Relaxed structures from a DFT study of interstitial H at the Si core of the basal 90° Shockley partial in SiC (P63mc)

They can include metastable forms and reference structures, such as a clean host or a free molecule. Learned potentials proposed many of the starting structures, and made any amorphous part.

The defect in the dipole's cell (C448HSi448, charge -2, net moment 1 μB), relaxed in r2SCAN:
897
Lattice="19.5304 -20.1947 -1.4829 17.7455 20.1947 1.5496 0 0 12.3107" pbc="T T T"
C 7.015 -2.983 -0.083
Si 5.338 -2.256 -0.097
C 19.117 -17.969 -0.001
Si 20.909 -17.344 -0.013
C 15.696 -15.425 0.018
C 20.992 -15.449 0.004
Si 17.466 -14.803 0.015
Si 22.781 -14.823 0.004
C 17.504 -12.908 0.025
C 22.819 -12.918 0.024
Si 15.737 -12.281 0.03
Si 21.045 -12.283 0.025
Si 26.391 -12.305 0.043
C 10.429 -10.424 0.03
C 15.737 -10.399 0.039
C 21.054 -10.389 0.037
C 26.401 -10.389 0.046
Si 13.962 -9.786 0.04
Si 19.273 -9.759 0.041
Si 24.621 -9.738 0.042
C 8.648 -7.959 0.005
C 24.617 -7.824 0.048
Si 10.42 -7.365 0.038
Si 26.402 -7.16 0.05
C 31.819 -5.314 0.045
Si 6.937 -4.858 -0.031
Si 28.182 -4.546 0.047
C 33.753 -2.812 0.028
C 28.173 -2.577 0.041
Si 31.98 -2.142 0.036
C 13.94 -7.905 0.051
C 19.249 -7.863 0.052
C 29.974 -7.816 0.053
Si 15.694 -7.262 0.057
Si 21.022 -7.226 0.051
C 10.412 -5.513 0.06
C 15.64 -5.377 0.074
C 20.963 -5.338 0.06
C 26.385 -5.245 0.052
Si 12.138 -4.823 0.079
Si 17.389 -4.728 0.071
Si 22.735 -4.685 0.057
C 12.081 -2.937 0.122
C 17.268 -2.836 0.084
C 22.606 -2.797 0.06
Si 15.476 -2.22 0.104
Si 20.784 -2.183 0.068
Si 26.199 -2.049 0.062
C 15.241 -0.334 0.128
C 20.542 -0.303 0.069
C 25.733 -0.23 0.11
Si 18.751 0.322 0.084
Si 23.995 0.36 0.076
Si 10.319 -2.411 0.152
Si 13.42 0.278 0.183
C 9.895 -0.576 0.448
C 8.309 -0.561 1.102
Si 7.892 -2.394 1.442
C 2.942 -0.319 1.432
Si 4.765 0.293 1.376
C 4.945 2.185 1.439
Si 6.781 2.77 1.442
Si 18.251 -17.334 1.541
C 23.663 -15.468 1.538
Si 20.114 -14.811 1.546
Si 7.768 -7.359 1.538
C 7.781 -5.5 1.522
C 4.444 -2.878 1.455
Si 2.72 -2.215 1.464
C 29.654 -0.183 1.548
Si 36.698 0.333 1.543
C 6.824 4.68 1.495
C 12.207 9.783 1.55
Si 10.43 10.45 1.542
C 15.803 12.31 1.537
C 21.102 12.28 1.536
Si 17.587 12.932 1.533
Si 22.873 12.881 1.536
Si 12.244 12.984 1.536
C 17.65 14.823 1.518
C 22.911 14.76 1.515
Si 14.104 15.49 1.523
Si 19.439 15.45 1.51
C 19.565 17.348 1.484
Si 17.82 17.996 1.494
C 18.336 -15.441 1.55
Si 14.832 -14.784 1.559
C 14.86 -12.897 1.567
C 20.156 -12.912 1.561
C 25.492 -12.94 1.575
Si 13.09 -12.283 1.569
Si 18.385 -12.284 1.566
Si 23.716 -12.289 1.567
C 13.088 -10.412 1.576
C 18.39 -10.394 1.577
C 23.727 -10.385 1.578
Si 11.312 -9.817 1.571
Si 16.613 -9.767 1.58
Si 21.943 -9.75 1.578
Si 27.293 -9.734 1.587
C 11.301 -7.952 1.578
C 16.587 -7.877 1.593
C 21.927 -7.849 1.588
C 27.298 -7.81 1.588
Si 13.052 -7.304 1.592
Si 18.35 -7.242 1.593
Si 23.707 -7.201 1.588
Si 29.08 -7.152 1.59
C 13.017 -5.428 1.614
C 18.29 -5.356 1.606
C 23.66 -5.309 1.594
C 29.095 -5.223 1.586
Si 9.543 -4.923 1.6
Si 14.749 -4.755 1.617
Si 20.05 -4.711 1.602
Si 25.443 -4.632 1.593
Si 30.928 -4.646 1.583
C 14.646 -2.861 1.643
C 19.921 -2.821 1.608
C 31.01 -2.755 1.574
C 25.333 -2.748 1.596
Si 18.117 -2.2 1.621
Si 34.68 -2.183 1.564
Si 23.472 -2.146 1.6
Si 29.21 -2.016 1.576
C 17.896 -0.316 1.628
C 23.149 -0.28 1.607
C 34.906 -0.291 1.56
Si 21.381 0.335 1.61
Si 31.416 0.38 1.563
Si 26.628 0.5 1.638
C 10.507 2.086 1.643
C 15.927 2.203 1.628
C 21.231 2.23 1.599
C 31.598 2.274 1.568
C 26.422 2.379 1.59
Si 12.3 2.771 1.637
Si 17.693 2.837 1.61
Si 22.98 2.869 1.592
Si 33.363 2.877 1.563
Si 28.161 2.993 1.577
C 12.234 4.675 1.595
C 17.608 4.727 1.59
C 22.914 4.758 1.581
C 28.179 4.858 1.574
Si 8.628 5.293 1.558
Si 14.018 5.334 1.591
Si 19.377 5.363 1.583
Si 24.666 5.415 1.578
Si 29.946 5.436 1.574
C 8.638 7.225 1.552
C 13.99 7.242 1.571
C 19.337 7.257 1.569
C 24.641 7.292 1.571
C 29.955 7.313 1.578
Si 12.204 7.871 1.565
Si 17.559 7.879 1.568
Si 22.87 7.885 1.568
Si 28.179 7.906 1.577
C 17.551 9.771 1.554
C 22.857 9.761 1.557
Si 15.777 10.41 1.551
Si 21.091 10.392 1.552
Si 26.398 10.369 1.565
C 9.558 -3.091 1.662
Si 12.864 -2.262 1.67
Si 16.093 0.308 1.655
C 12.57 -0.378 1.751
Si 10.702 0.185 1.885
Si 7.494 0.207 2.751
C 5.625 -0.361 2.885
Si 6.937 -4.858 3.046
C 7.015 -2.983 2.995
Si 5.338 -2.256 2.981
Si 2.083 0.321 2.982
C 7.687 2.106 2.97
C 2.252 2.214 3.001
Si 4.062 2.828 2.988
Si 5.934 5.338 3.036
Si 22.074 15.419 3.046
C 16.909 17.362 3.039
C 19.117 -17.969 3.075
Si 20.909 -17.345 3.063
C 15.696 -15.426 3.096
C 20.992 -15.449 3.081
Si 17.465 -14.804 3.092
Si 22.781 -14.823 3.081
C 17.503 -12.908 3.103
C 22.819 -12.918 3.102
Si 15.737 -12.281 3.107
Si 21.045 -12.284 3.103
Si 26.391 -12.306 3.121
C 10.429 -10.425 3.108
C 15.737 -10.399 3.117
C 21.054 -10.389 3.115
C 26.401 -10.39 3.124
Si 13.962 -9.786 3.117
Si 19.273 -9.759 3.118
Si 24.621 -9.738 3.119
C 8.648 -7.959 3.083
C 13.94 -7.905 3.129
C 19.248 -7.863 3.13
C 24.616 -7.825 3.126
C 29.974 -7.816 3.13
Si 10.42 -7.365 3.116
Si 15.695 -7.262 3.134
Si 21.021 -7.227 3.129
Si 26.401 -7.162 3.127
C 10.412 -5.513 3.137
C 20.962 -5.339 3.138
C 31.818 -5.314 3.122
C 26.384 -5.249 3.129
Si 17.389 -4.727 3.149
Si 22.734 -4.686 3.134
Si 28.18 -4.546 3.125
C 22.602 -2.8 3.138
C 33.749 -2.81 3.105
C 28.168 -2.582 3.119
Si 20.781 -2.183 3.146
Si 31.973 -2.14 3.11
Si 26.198 -2.048 3.132
C 20.531 -0.303 3.149
C 32.26 -0.261 3.102
C 25.743 -0.228 3.143
Si 34.045 0.347 3.096
Si 23.998 0.359 3.141
Si 28.774 0.52 3.096
C 34.218 2.239 3.099
C 23.847 2.257 3.13
C 29.007 2.39 3.111
Si 9.544 2.695 3.135
Si 20.347 2.849 3.138
Si 25.565 2.947 3.125
Si 30.759 2.926 3.108
C 9.528 4.63 3.114
C 14.931 4.712 3.134
C 20.268 4.738 3.123
C 25.541 4.822 3.118
C 30.816 4.81 3.111
Si 11.32 5.302 3.126
Si 16.707 5.354 3.126
Si 22.03 5.376 3.119
Si 27.301 5.447 3.115
C 11.311 7.225 3.105
C 16.669 7.253 3.109
C 21.993 7.265 3.108
C 27.294 7.317 3.115
Si 9.532 7.875 3.091
Si 14.884 7.876 3.107
Si 20.22 7.879 3.106
Si 25.52 7.898 3.11
C 9.538 9.796 3.081
C 14.882 9.774 3.092
C 20.207 9.765 3.093
C 25.511 9.765 3.104
Si 13.105 10.423 3.087
Si 18.439 10.402 3.09
Si 23.739 10.377 3.095
C 13.129 12.332 3.076
C 18.46 12.298 3.074
C 23.74 12.254 3.079
Si 14.922 12.948 3.074
Si 20.236 12.915 3.071
C 14.983 14.841 3.063
C 20.294 14.805 3.052
Si 16.783 15.466 3.055
C 15.64 -5.377 3.152
Si 12.138 -4.823 3.156
C 12.081 -2.937 3.2
C 17.268 -2.835 3.162
Si 10.319 -2.411 3.229
Si 15.476 -2.219 3.182
C 15.242 -0.334 3.207
Si 18.745 0.322 3.163
C 13.238 2.172 3.187
C 18.589 2.216 3.15
Si 15.013 2.819 3.165
Si 13.42 0.278 3.261
C 9.895 -0.576 3.526
C 8.309 -0.561 4.179
C 4.444 -2.878 4.532
Si 7.892 -2.394 4.52
Si 2.72 -2.215 4.542
C 2.942 -0.319 4.509
Si 4.765 0.293 4.454
C 4.945 2.185 4.517
Si 6.781 2.77 4.519
Si 18.254 -17.333 4.617
C 23.663 -15.468 4.616
C 18.338 -15.44 4.627
Si 14.833 -14.784 4.636
Si 20.116 -14.811 4.624
C 14.86 -12.897 4.645
C 20.156 -12.911 4.639
Si 13.091 -12.282 4.646
Si 18.386 -12.283 4.643
Si 23.716 -12.289 4.645
Si 11.312 -9.817 4.649
Si 7.768 -7.358 4.616
C 7.781 -5.5 4.599
Si 34.679 -2.183 4.639
C 34.905 -0.291 4.629
Si 36.697 0.333 4.617
Si 31.413 0.379 4.641
C 31.597 2.273 4.644
Si 33.362 2.877 4.639
C 6.824 4.68 4.573
Si 8.629 5.293 4.636
C 8.638 7.225 4.63
C 13.99 7.242 4.648
C 19.337 7.257 4.647
Si 12.204 7.871 4.642
Si 17.559 7.879 4.646
Si 22.87 7.885 4.646
C 12.207 9.783 4.628
C 17.551 9.771 4.631
C 22.857 9.761 4.635
Si 15.777 10.409 4.628
Si 21.091 10.392 4.63
Si 26.398 10.369 4.643
Si 10.43 10.45 4.62
C 15.803 12.31 4.615
C 21.102 12.28 4.613
Si 17.587 12.932 4.611
Si 22.873 12.881 4.614
Si 12.243 12.984 4.613
C 17.65 14.823 4.596
C 22.911 14.759 4.592
Si 14.103 15.491 4.6
Si 19.44 15.45 4.587
C 19.565 17.347 4.561
Si 17.82 17.995 4.572
C 18.026 19.891 4.558
C 25.492 -12.94 4.653
C 13.088 -10.411 4.653
C 18.39 -10.394 4.655
C 23.727 -10.385 4.655
Si 16.613 -9.767 4.657
Si 21.943 -9.75 4.656
Si 27.293 -9.735 4.665
C 11.301 -7.952 4.655
C 16.587 -7.876 4.67
C 21.927 -7.849 4.666
C 27.298 -7.81 4.666
Si 13.052 -7.304 4.669
Si 18.35 -7.242 4.671
Si 23.707 -7.201 4.666
Si 29.08 -7.152 4.668
C 13.017 -5.428 4.691
C 18.29 -5.355 4.684
C 23.66 -5.309 4.671
C 29.094 -5.223 4.664
Si 9.543 -4.923 4.678
Si 14.75 -4.755 4.695
Si 20.05 -4.711 4.68
Si 25.442 -4.633 4.668
Si 30.927 -4.646 4.66
C 9.558 -3.091 4.74
C 14.646 -2.861 4.721
C 19.921 -2.82 4.688
C 31.01 -2.755 4.652
C 25.332 -2.749 4.668
Si 12.864 -2.262 4.747
Si 18.117 -2.2 4.7
Si 23.471 -2.145 4.674
Si 29.209 -2.015 4.653
C 17.896 -0.316 4.709
C 23.144 -0.28 4.673
C 29.652 -0.182 4.651
Si 16.093 0.309 4.735
Si 21.379 0.335 4.683
Si 26.624 0.497 4.66
C 10.507 2.086 4.721
C 15.927 2.203 4.707
C 21.23 2.23 4.677
C 26.42 2.379 4.66
Si 12.3 2.771 4.714
Si 17.693 2.837 4.689
Si 22.979 2.87 4.668
Si 28.16 2.991 4.65
C 12.234 4.675 4.673
C 17.608 4.727 4.668
C 22.914 4.759 4.659
C 28.178 4.857 4.652
Si 14.019 5.334 4.668
Si 19.377 5.363 4.661
Si 24.666 5.415 4.656
Si 29.945 5.435 4.651
C 24.641 7.292 4.651
C 29.955 7.312 4.656
Si 28.179 7.906 4.655
C 12.57 -0.378 4.828
Si 10.702 0.185 4.963
Si 7.494 0.207 5.828
C 5.625 -0.36 5.963
C 7.687 2.106 6.048
Si 20.909 -17.344 6.141
Si 6.937 -4.858 6.124
C 7.015 -2.983 6.072
Si 5.338 -2.256 6.058
Si 2.083 0.321 6.059
C 2.251 2.214 6.079
Si 4.061 2.828 6.065
Si 5.934 5.338 6.114
Si 20.237 12.915 6.149
C 14.982 14.841 6.139
C 20.294 14.805 6.13
Si 22.074 15.419 6.123
Si 16.783 15.466 6.132
C 16.908 17.362 6.115
C 19.118 -17.968 6.153
C 15.701 -15.422 6.173
C 20.992 -15.449 6.159
Si 17.469 -14.801 6.169
Si 22.781 -14.823 6.159
C 17.505 -12.907 6.18
C 22.819 -12.918 6.179
Si 15.738 -12.279 6.184
Si 21.045 -12.283 6.18
Si 26.391 -12.305 6.199
C 10.429 -10.424 6.185
C 15.738 -10.398 6.194
C 21.054 -10.389 6.193
C 26.401 -10.389 6.201
Si 13.962 -9.785 6.195
Si 19.273 -9.759 6.196
Si 24.621 -9.738 6.197
C 8.648 -7.959 6.161
C 13.94 -7.904 6.207
C 19.249 -7.863 6.207
C 24.617 -7.824 6.203
C 29.974 -7.816 6.208
Si 10.42 -7.365 6.193
Si 15.695 -7.262 6.212
Si 21.022 -7.226 6.207
Si 26.401 -7.16 6.205
C 10.412 -5.513 6.215
C 15.64 -5.377 6.229
C 20.963 -5.338 6.216
C 31.819 -5.313 6.2
C 26.384 -5.245 6.207
Si 12.138 -4.823 6.234
Si 17.389 -4.728 6.226
Si 22.735 -4.685 6.212
Si 28.181 -4.545 6.203
C 17.268 -2.836 6.24
C 22.606 -2.797 6.217
C 33.752 -2.812 6.183
C 28.172 -2.576 6.198
Si 20.783 -2.183 6.225
Si 31.978 -2.142 6.184
Si 26.197 -2.047 6.2
C 20.54 -0.302 6.23
C 32.282 -0.263 6.169
C 25.717 -0.231 6.17
Si 18.75 0.322 6.243
Si 34.059 0.347 6.168
Si 23.987 0.361 6.203
Si 28.753 0.519 6.199
C 18.591 2.216 6.229
C 34.223 2.24 6.174
C 23.849 2.258 6.207
C 29.009 2.388 6.187
Si 9.544 2.695 6.213
Si 15.013 2.819 6.243
Si 20.348 2.849 6.216
Si 25.57 2.943 6.198
Si 30.762 2.927 6.182
C 9.528 4.63 6.192
C 14.931 4.712 6.212
C 20.269 4.737 6.202
C 25.544 4.818 6.197
C 30.817 4.81 6.188
Si 11.32 5.302 6.203
Si 16.707 5.354 6.204
Si 22.03 5.375 6.197
Si 27.302 5.445 6.192
C 11.311 7.225 6.183
C 16.669 7.253 6.187
C 21.993 7.264 6.186
C 27.295 7.315 6.193
Si 9.532 7.875 6.169
Si 14.884 7.876 6.185
Si 20.22 7.879 6.184
Si 25.52 7.897 6.189
C 9.538 9.796 6.159
C 14.882 9.774 6.169
C 20.208 9.765 6.171
C 25.511 9.764 6.182
Si 13.105 10.423 6.165
Si 18.44 10.402 6.167
Si 23.74 10.377 6.173
C 13.129 12.332 6.154
C 18.46 12.298 6.152
C 23.74 12.253 6.157
Si 14.922 12.948 6.151
C 12.081 -2.937 6.278
Si 10.319 -2.411 6.307
Si 15.476 -2.219 6.26
C 15.241 -0.334 6.285
Si 13.42 0.278 6.339
C 13.238 2.172 6.264
C 9.895 -0.576 6.603
C 8.309 -0.561 7.257
Si 4.764 0.293 7.532
C 4.444 -2.878 7.61
Si 7.892 -2.395 7.597
Si 2.72 -2.215 7.62
C 2.942 -0.318 7.587
Si 26.599 0.486 7.645
C 4.944 2.185 7.595
Si 6.781 2.77 7.597
C 19.565 17.348 7.638
Si 17.82 17.996 7.649
C 18.024 19.892 7.634
Si 18.256 -17.332 7.696
C 23.663 -15.468 7.693
C 18.339 -15.439 7.706
Si 14.842 -14.776 7.714
Si 20.116 -14.81 7.702
C 14.863 -12.892 7.722
C 20.157 -12.911 7.717
C 25.492 -12.94 7.731
Si 13.092 -12.281 7.724
Si 18.386 -12.282 7.721
Si 23.716 -12.288 7.722
C 13.089 -10.411 7.731
C 18.39 -10.393 7.733
C 23.728 -10.384 7.733
Si 11.313 -9.816 7.727
Si 16.614 -9.767 7.736
Si 21.944 -9.749 7.734
Si 27.293 -9.734 7.743
C 11.301 -7.951 7.733
C 16.587 -7.876 7.748
C 21.928 -7.848 7.743
C 27.298 -7.809 7.744
Si 7.768 -7.358 7.693
Si 13.052 -7.304 7.747
Si 18.351 -7.242 7.749
Si 23.708 -7.199 7.743
Si 29.081 -7.152 7.745
C 7.781 -5.5 7.677
C 23.663 -5.306 7.749
C 29.096 -5.221 7.742
Si 25.445 -4.627 7.746
Si 30.93 -4.647 7.738
C 31.016 -2.755 7.73
C 25.34 -2.738 7.748
Si 34.681 -2.183 7.717
Si 29.219 -2.018 7.732
C 34.908 -0.29 7.708
C 29.709 -0.181 7.703
Si 36.699 0.333 7.695
Si 31.466 0.384 7.702
C 31.611 2.279 7.719
C 26.436 2.365 7.737
Si 22.983 2.868 7.747
Si 33.374 2.882 7.715
Si 28.173 2.99 7.723
C 6.824 4.68 7.65
C 17.608 4.727 7.745
C 22.916 4.757 7.737
C 28.181 4.854 7.733
Si 8.628 5.293 7.713
Si 14.018 5.334 7.746
Si 19.377 5.363 7.739
Si 24.668 5.411 7.735
Si 29.948 5.438 7.727
C 8.638 7.225 7.707
C 13.99 7.242 7.726
C 19.337 7.257 7.725
C 24.642 7.29 7.729
C 29.956 7.313 7.733
Si 12.204 7.871 7.72
Si 17.558 7.879 7.723
Si 22.871 7.884 7.724
Si 28.179 7.907 7.732
C 12.207 9.783 7.705
C 17.551 9.771 7.709
C 22.857 9.76 7.713
Si 15.777 10.41 7.706
Si 21.091 10.391 7.707
Si 26.398 10.369 7.721
Si 10.43 10.45 7.698
C 15.803 12.31 7.692
C 21.102 12.28 7.691
Si 17.587 12.932 7.688
Si 22.874 12.881 7.691
Si 12.244 12.984 7.691
C 17.65 14.823 7.673
C 22.911 14.759 7.67
Si 14.104 15.49 7.677
Si 19.439 15.45 7.665
C 13.017 -5.428 7.769
C 18.29 -5.356 7.761
Si 9.543 -4.923 7.755
Si 14.749 -4.755 7.773
Si 20.051 -4.711 7.757
C 9.558 -3.091 7.818
C 14.646 -2.861 7.798
C 19.922 -2.821 7.765
Si 12.864 -2.262 7.825
Si 18.118 -2.201 7.778
Si 23.476 -2.145 7.753
C 17.898 -0.316 7.786
C 23.171 -0.278 7.76
Si 16.094 0.308 7.812
Si 21.392 0.335 7.766
C 10.507 2.086 7.798
C 15.927 2.203 7.785
C 21.234 2.23 7.756
Si 12.3 2.771 7.792
Si 17.693 2.837 7.767
C 12.234 4.675 7.751
C 12.57 -0.378 7.906
Si 10.702 0.185 8.041
Si 7.494 0.207 8.906
C 5.625 -0.36 9.04
C 7.015 -2.983 9.15
Si 5.337 -2.256 9.136
Si 2.083 0.321 9.137
C 7.687 2.106 9.125
Si 4.061 2.829 9.143
C 19.118 -17.968 9.232
Si 20.909 -17.344 9.219
C 20.992 -15.449 9.237
Si 17.469 -14.801 9.248
Si 22.781 -14.823 9.237
C 8.648 -7.959 9.238
Si 6.937 -4.858 9.202
C 2.251 2.214 9.157
Si 5.934 5.338 9.191
Si 9.532 7.875 9.247
C 9.538 9.796 9.236
C 14.882 9.774 9.247
C 20.208 9.765 9.248
Si 13.105 10.423 9.242
Si 18.44 10.402 9.245
C 13.129 12.332 9.231
C 18.46 12.298 9.23
C 23.74 12.253 9.235
Si 14.922 12.948 9.229
Si 20.237 12.915 9.227
C 14.983 14.841 9.217
C 20.294 14.805 9.208
Si 22.074 15.419 9.201
Si 16.784 15.466 9.21
C 16.909 17.362 9.193
C 15.701 -15.421 9.252
C 17.505 -12.906 9.259
C 22.819 -12.918 9.257
Si 15.739 -12.279 9.263
Si 21.045 -12.283 9.258
Si 26.391 -12.305 9.276
C 10.429 -10.424 9.263
C 15.738 -10.398 9.273
C 21.054 -10.388 9.27
C 26.401 -10.389 9.279
Si 13.962 -9.785 9.273
Si 19.273 -9.758 9.274
Si 24.621 -9.737 9.275
C 13.94 -7.904 9.284
C 19.249 -7.863 9.285
C 24.617 -7.823 9.281
C 29.975 -7.816 9.286
Si 10.42 -7.365 9.271
Si 15.695 -7.262 9.29
Si 21.022 -7.226 9.284
Si 26.402 -7.159 9.283
C 10.412 -5.513 9.293
C 15.64 -5.377 9.307
C 20.964 -5.337 9.293
C 31.82 -5.313 9.277
C 26.386 -5.242 9.285
Si 12.138 -4.823 9.312
Si 17.389 -4.728 9.304
Si 22.736 -4.684 9.29
Si 28.185 -4.544 9.28
C 17.268 -2.836 9.318
C 22.608 -2.797 9.294
C 33.754 -2.811 9.261
C 28.179 -2.573 9.275
Si 15.476 -2.22 9.337
Si 20.785 -2.183 9.302
Si 31.982 -2.14 9.265
Si 26.208 -2.044 9.286
C 20.543 -0.303 9.306
C 32.285 -0.258 9.257
C 25.796 -0.211 9.294
H 27.664 0.243 9.287
Si 18.751 0.322 9.319
Si 34.064 0.349 9.251
Si 24.029 0.363 9.294
Si 29.07 0.565 9.26
C 13.238 2.172 9.342
C 18.592 2.216 9.306
C 34.225 2.242 9.254
C 23.855 2.256 9.286
C 29.045 2.409 9.267
Si 9.544 2.695 9.291
Si 15.013 2.819 9.32
Si 20.35 2.848 9.294
Si 25.577 2.929 9.279
Si 30.795 2.955 9.263
C 9.528 4.63 9.27
C 14.93 4.712 9.289
C 20.269 4.737 9.279
C 25.547 4.809 9.273
C 30.827 4.824 9.266
Si 11.32 5.302 9.281
Si 16.707 5.354 9.282
Si 22.03 5.374 9.274
Si 27.302 5.446 9.269
C 11.31 7.225 9.261
C 16.669 7.253 9.265
C 21.993 7.264 9.264
C 27.295 7.315 9.27
Si 14.884 7.876 9.262
Si 20.22 7.879 9.261
Si 25.521 7.898 9.266
C 25.511 9.764 9.26
Si 23.74 10.377 9.25
C 12.081 -2.937 9.355
Si 10.319 -2.411 9.384
C 15.241 -0.334 9.362
Si 13.42 0.278 9.416
C 9.895 -0.576 9.681
C 8.309 -0.561 10.335
Si 4.764 0.293 10.609
C 4.444 -2.878 10.688
Si 7.892 -2.395 10.675
Si 2.72 -2.215 10.697
C 2.942 -0.318 10.665
C 4.944 2.185 10.672
Si 6.781 2.77 10.675
C 6.824 4.68 10.728
C 22.911 14.76 10.748
Si 19.44 15.451 10.743
C 19.565 17.348 10.716
Si 17.82 17.996 10.727
C 18.024 19.892 10.713
Si 18.255 -17.333 10.775
C 23.663 -15.468 10.771
C 18.338 -15.44 10.784
Si 14.834 -14.783 10.793
Si 20.116 -14.811 10.78
C 14.86 -12.896 10.8
C 20.156 -12.911 10.795
C 25.492 -12.94 10.808
Si 13.091 -12.282 10.802
Si 18.386 -12.283 10.799
Si 23.716 -12.288 10.8
C 13.088 -10.411 10.809
C 18.39 -10.393 10.81
C 23.728 -10.384 10.811
Si 11.312 -9.817 10.804
Si 16.613 -9.767 10.814
Si 21.944 -9.749 10.812
Si 27.293 -9.734 10.82
C 11.301 -7.952 10.811
C 16.587 -7.876 10.826
C 21.928 -7.848 10.821
C 27.298 -7.809 10.821
Si 7.768 -7.358 10.771
Si 13.052 -7.304 10.825
Si 18.351 -7.242 10.826
Si 23.708 -7.199 10.821
Si 29.081 -7.152 10.823
C 7.781 -5.5 10.755
C 13.017 -5.428 10.847
C 18.29 -5.356 10.839
C 23.663 -5.306 10.827
C 29.097 -5.222 10.819
Si 9.543 -4.923 10.833
Si 20.05 -4.711 10.835
Si 25.445 -4.627 10.825
Si 30.931 -4.647 10.816
C 19.922 -2.821 10.842
C 31.017 -2.755 10.808
C 25.341 -2.738 10.827
Si 34.682 -2.183 10.797
Si 23.477 -2.145 10.832
Si 29.222 -2.019 10.809
C 23.175 -0.277 10.833
C 34.908 -0.29 10.79
C 29.717 -0.182 10.813
Si 21.395 0.335 10.839
Si 36.699 0.333 10.775
Si 31.471 0.384 10.815
C 21.235 2.229 10.832
C 31.612 2.28 10.803
C 26.438 2.365 10.822
Si 17.693 2.837 10.844
Si 22.984 2.868 10.824
Si 33.375 2.882 10.798
Si 28.175 2.993 10.813
C 12.234 4.675 10.828
C 17.608 4.727 10.823
C 22.916 4.757 10.814
C 28.182 4.855 10.805
Si 8.628 5.293 10.791
Si 14.018 5.335 10.824
Si 19.377 5.363 10.816
Si 24.668 5.411 10.81
Si 29.949 5.439 10.808
C 8.638 7.225 10.785
C 13.99 7.242 10.804
C 19.337 7.257 10.802
C 24.642 7.289 10.804
C 29.956 7.314 10.811
Si 12.204 7.871 10.798
Si 17.558 7.879 10.801
Si 22.871 7.884 10.801
Si 28.179 7.907 10.81
C 12.207 9.783 10.783
C 17.551 9.771 10.787
C 22.857 9.76 10.79
Si 15.777 10.41 10.784
Si 21.091 10.392 10.785
Si 26.398 10.369 10.798
Si 10.43 10.451 10.775
C 15.803 12.31 10.77
C 21.102 12.28 10.769
Si 17.587 12.932 10.766
Si 22.874 12.881 10.769
Si 12.244 12.984 10.768
C 17.65 14.823 10.751
Si 14.105 15.49 10.755
Si 14.749 -4.755 10.85
C 9.558 -3.091 10.895
C 14.645 -2.861 10.876
Si 12.864 -2.262 10.903
Si 18.118 -2.201 10.855
C 17.898 -0.316 10.862
Si 16.094 0.308 10.889
Si 26.606 0.489 10.938
C 10.507 2.086 10.876
C 15.927 2.203 10.862
Si 12.3 2.771 10.87
C 12.57 -0.378 10.984
Si 10.702 0.185 11.118
Si 7.494 0.207 11.984
C 5.625 -0.36 12.118
Si 2.083 0.321 12.215
C 7.687 2.106 12.203
C 2.251 2.214 12.235
Si 4.061 2.828 12.221
C 32.286 -0.263 12.347
Si 34.061 0.347 12.335
Si 28.769 0.524 12.308
C 34.224 2.241 12.334
C 29.012 2.391 12.346
Si 30.765 2.929 12.344
C 9.528 4.63 12.347
C 25.544 4.817 12.349
C 30.818 4.812 12.344
Si 5.934 5.338 12.269
Si 27.302 5.446 12.347
C 11.311 7.225 12.338
C 16.669 7.253 12.342
C 21.993 7.264 12.341
C 27.295 7.315 12.347
Si 9.532 7.875 12.324
Si 14.884 7.876 12.34
Si 20.22 7.879 12.339
Si 25.52 7.898 12.343
C 9.538 9.796 12.314
C 14.882 9.774 12.325
C 20.208 9.765 12.326
C 25.511 9.764 12.337
Si 13.105 10.423 12.32
Si 18.44 10.402 12.323
Si 23.739 10.377 12.328
C 13.129 12.332 12.309
C 18.46 12.298 12.307
C 23.74 12.253 12.312
Si 14.922 12.948 12.307
Si 20.237 12.915 12.304
C 14.983 14.841 12.295
C 20.294 14.805 12.285
Si 22.074 15.419 12.279
Si 16.784 15.466 12.288
C 16.91 17.362 12.271
C 13.238 2.172 12.42
C 18.591 2.216 12.383
C 23.851 2.257 12.364
Si 9.544 2.695 12.368
Si 15.013 2.819 12.398
Si 20.349 2.848 12.37
Si 25.573 2.943 12.362
C 14.93 4.712 12.367
C 20.269 4.737 12.356
Si 11.32 5.302 12.359
Si 16.707 5.354 12.359
Si 22.03 5.375 12.351
C 18.024 19.892 13.793
